Relaxed crystal structures

Rb3Au3P2 (R-3m), relaxed in r2SCAN+rVV10:
{"group": "R-3m", "cell": {"a": 6.266, "c": 19.956}, "sites": [["Rb", "3a", 0, 0, 0], ["Rb", "6c", 0, 0, 0.4123], ["Au", "9d", 0.5, 0, 0.5], ["P", "6c", 0, 0, 0.2455]]}

Na3Cu3P2 (R-3m), relaxed in r2SCAN+rVV10:
{"group": "R-3m", "cell": {"a": 5.133, "c": 18.919}, "sites": [["Na", "3a", 0, 0, 0], ["Na", "6c", 0, 0, 0.4078], ["Cu", "9d", 0.5, 0, 0.5], ["P", "6c", 0, 0, 0.2554]]}

Na3Cu3P2 (Cmcm), relaxed in r2SCAN+rVV10:
{"group": "Cmcm", "cell": {"a": 16.466, "b": 6.858, "c": 5.238}, "sites": [["Na", "4c", 0, 0.646, 0.25], ["Na", "8g", 0.2019, 0.6462, 0.25], ["Cu", "4c", 0, 0.1645, 0.25], ["Cu", "8e", 0.1196, 0, 0], ["P", "8g", 0.1285, 0.2625, 0.25]]}

K3Cu3P2 (Cmcm), relaxed in r2SCAN+rVV10:
{"group": "Cmcm", "cell": {"a": 17.813, "b": 7.221, "c": 5.726}, "sites": [["K", "4c", 0, 0.6463, 0.25], ["K", "8g", 0.1988, 0.6457, 0.25], ["Cu", "4c", 0, 0.1489, 0.25], ["Cu", "8e", 0.1102, 0, 0], ["P", "8g", 0.1207, 0.235, 0.25]]}

Na3Cu3P2 (P-3m1), relaxed in r2SCAN+rVV10:
{"group": "P-3m1", "cell": {"a": 5.367, "c": 6.989}, "sites": [["Na", "1a", 0, 0, 0], ["Na", "2d", "1/3", "2/3", 0.6371], ["Cu", "3e", 0.5, 0, 0], ["P", "2d", "1/3", "2/3", 0.2292]]}
